Relaxed point defects in AgZr5In2 (Cmmm)

Each is one defect in a periodic cell, named by the atoms that it adds and removes. Nearby atoms may have rearranged, and its site needn't be the most stable one. Unless it was free, the lattice is the bulk crystal's, which may come from another functional.

One Zr vacancy (Ag6In12Zr29), relaxed in r2SCAN:
47
Lattice="0 -8.529 4.5264 -9.0291 0 -4.5264 4.5146 -4.2645 -9.0528" pbc="T T T"
Zr -4.508 -6.399 -11.33
In -2.259 -4.263 -11.312
Zr -4.516 -8.535 -9.062
Zr -2.251 -6.398 -9.059
Zr 2.234 -6.396 -9.055
Ag -4.487 -4.244 -9.06
Zr -0.012 -4.252 -9.028
Zr -4.5 -10.67 -6.837
Zr -0.005 -10.743 -6.834
In -2.243 -8.55 -6.812
In 2.248 -8.544 -6.804
Zr -4.505 -6.4 -6.793
Zr -0.01 -6.394 -6.786
In 2.242 -4.261 -6.789
In -6.762 -4.249 -6.775
In -2.272 -4.244 -6.767
Zr -4.51 -2.05 -6.745
Zr -4.503 -8.542 -4.551
Zr -6.74 -10.657 -4.517
Zr -2.257 -10.661 -4.526
Zr 2.226 -10.665 -4.536
Ag -0.027 -8.55 -4.519
Zr -6.749 -6.398 -4.524
Zr -2.263 -6.395 -4.52
Zr 2.257 -6.397 -4.526
Zr 0.001 -4.259 -4.517
Ag -4.51 -4.205 -4.505
Zr -6.764 -2.11 -4.528
Zr -2.278 -2.102 -4.508
In -6.775 -8.531 -2.282
In -2.255 -8.53 -2.268
In 2.272 -8.533 -2.264
In -6.739 -4.265 -2.268
In -2.29 -4.264 -2.259
Zr -0.002 -2.134 -2.27
Zr -4.522 -2.048 -2.281
Zr -0.015 -10.652 -2.216
Zr -4.507 -6.481 -2.245
Zr -0.007 -6.395 -2.249
Ag 0.012 -8.524 0.034
Zr -6.751 -6.427 -0.019
Zr -2.265 -6.419 0.002
Ag -4.519 -4.324 -0.022
Zr 0 -4.264 0
In -2.254 -8.527 2.282
Zr 0.002 -6.395 2.27
Ag -0.012 -8.534 4.493
